Relaxed surfaces of HgCd3Se4 (P-43m)

Miller indices refer to the conventional cell with roughly a = 6.2 Å. A slab's termination, or an adsorbate's site, needn't be the most stable one. Unless it was free, the lattice is the bulk crystal's, which may come from another functional.

A (210) slab (12 Cd, 4 Hg and 16 Se atoms), relaxed in r2SCAN+rVV10 with the first 14 atoms held:
32
Lattice="6.1123 0 0 0 13.6674 0 0 0 26.6807" pbc="T T F"
Cd 3.056 5.467 11.29
Cd 0 12.301 11.29
Se 4.574 0.67 11.969
Se 1.538 7.513 11.987
Hg 0 2.733 12.657
Cd 3.056 9.567 12.657
Se 4.574 4.797 13.345
Se 1.538 11.622 13.327
Cd 3.056 0 14.024
Cd 0 6.834 14.024
Se 1.538 2.046 14.72
Se 4.574 8.871 14.703
Cd 3.056 4.1 15.39
Hg 0 10.934 15.39
Se 4.366 2.22 7.803
Hg 6.089 0.574 8.393
Se 4.363 6.309 9.144
Cd 5.595 4.094 9.19
Se 1.69 12.703 9.225
Cd 3.002 1.227 9.911
Hg 5.592 8.185 10.487
Se 4.387 10.437 10.532
Se 1.55 3.377 10.583
Se 1.351 5.982 16.137
Se 4.534 13.014 16.107
Cd 2.555 8.229 16.221
Cd 6.033 1.481 16.748
Se 4.723 3.658 17.449
Cd 2.471 12.265 17.511
Se 1.266 10.037 17.567
Cd 3.001 2.096 18.233
Se 1.256 0.484 18.87

A (110) slab (18 Cd, 6 Hg and 24 Se atoms), relaxed in r2SCAN+rVV10:
48
Lattice="8.644 0 0 0 12.2245 0 0 0 27.3736" pbc="T T F"
Se 0 10.72 6.992
Se 4.322 10.699 7.071
Cd 2.138 9.649 7.852
Cd 6.506 9.649 7.852
Hg 0 0.373 8.929
Se 2.229 1.706 9.063
Se 6.415 1.706 9.063
Cd 4.322 0.126 9.161
Se 2.151 7.51 9.409
Se 6.493 7.51 9.409
Cd 4.322 6.278 10.111
Hg 0 6.221 10.167
Se 4.322 10.616 11.316
Se 0 10.689 11.257
Cd 2.173 2.734 11.401
Cd 6.471 2.734 11.401
Cd 2.111 9.172 11.61
Cd 6.533 9.172 11.61
Se 4.322 4.323 11.726
Se 0 4.286 11.796
Cd 0 12.06 13.471
Hg 4.322 12.077 13.494
Se 2.142 1.399 13.702
Se 6.502 1.399 13.702
Se 2.142 7.512 13.672
Se 6.502 7.512 13.672
Cd 0 5.948 13.902
Hg 4.322 5.964 13.879
Se 0 10.398 15.577
Se 4.322 10.435 15.648
Cd 2.111 3.06 15.763
Cd 6.533 3.06 15.763
Cd 2.173 8.846 15.972
Cd 6.471 8.846 15.972
Se 4.322 4.504 16.058
Se 0 4.577 16.117
Hg 0 0.109 17.206
Cd 4.322 0.166 17.263
Se 2.151 1.398 17.965
Se 6.493 1.398 17.965
Cd 4.322 6.238 18.213
Se 2.229 7.818 18.31
Se 6.415 7.818 18.31
Hg 0 6.485 18.444
Cd 2.138 3.536 19.522
Cd 6.506 3.536 19.522
Se 4.322 4.587 20.302
Se 0 4.608 20.381
